Computed properties of CdSr2MnO5 (Immm)

This crystal was derived from BaSr2RhO5 (Immm; itself a constructed crystal) by replacing Ba by Cd, then replacing Rh by Mn.

How was it computed?
VASP relaxed the cell in r2SCAN, with PBE PAW potentials (O, Mn_pv, Sr_sv, Cd), a 520 eV cutoff, Gaussian smearing of 0.1 eV. That geometry also served for PBEsol+SOC (VASP). A copy was also relaxed with PBEsol (VASP).

Computing times, on virtual CPUs of a shared Intel Xeon server
Method | k-points | One run
r2SCAN (VASP) | 9×9×9 | not given
PBEsol (VASP) | 9×9×9 | not given
PBEsol+SOC (VASP) | 9×9×9 | not given
LAK (VASP) | 9×9×9 | not given
PBEsol+DMFT (w2dynamics) | 10×10×10 | 14 min on 8 CPUs
One run is the wall time to compute the 9-atom cell from scratch, at fixed geometry with those k-points, plus any analysis of its bands, orbitals and charges, which differs between methods. DMFT's k-points and times are for primitive cells, which can have fewer atoms, and one run covers its bands and all the iterations of its loop.

A machine-learned potential finds that this structure, once disturbed, distorts and gains at least 114 meV per atom. The formation energy's elemental references include antiferromagnetic fcc Mn. Bulk CdSr2MnO5 was computed with parallel spins. At its relaxed geometry under PBEsol, one antiparallel start ends about 105 meV per magnetic atom lower, so the moment, gap and stability given are not the ground state's.

What does the calculation predict?
Property | Method and value
Band gap (eV) | r2SCAN gives 0.95, PBEsol gives 0.25, PBEsol+SOC gives 0.24
Formation energy (eV/atom) | r2SCAN gives −2.214, PBEsol gives −2.012
Spin moment per atom (μB) | r2SCAN gives 0.33, PBEsol gives 0.33, PBEsol+SOC gives 0.33
Volume per atom (Å³) | r2SCAN gives 13.50, PBEsol gives 13.29

In r2SCAN the valence edge is mainly O p and Mn d; the conduction edge is mainly Mn d. VdW-DF2 in the program VASP disagrees on the volume per atom, giving 14.65 Å³. Dynamical mean-field theory (PBEsol+DMFT in w2dynamics; U = 6.8 eV and J = 0.76 eV on Mn d; a static U of 8 eV on O p) describes the paramagnet at 600 K. Such results depend on U and J, and a gap is typically 0.6 eV off. The paramagnet is an insulator, whose states are 58% Mn d just below the gap and 68% just above. It has a gap of about 1.8 eV and unscreened d moments of up to 2.9 μB.

What is known of its stability?
At 0 K, the machine-learned potential SevenNet-0 finds it unstable, with imaginary vibration at the zone centre (down to 102i cm⁻¹).

Where are the atoms?
The crystal is orthorhombic, Immm (No. 71), with a = 3.685 Å, b = 5.706 Å, c = 11.557 Å. Its sites are O 2d (0, 1/2, 0), 8l (0, 0.241, 0.3823); Sr 4j (0, 1/2, 0.2125); Mn 2c (0, 0, 1/2); Cd 2a (0, 0, 0).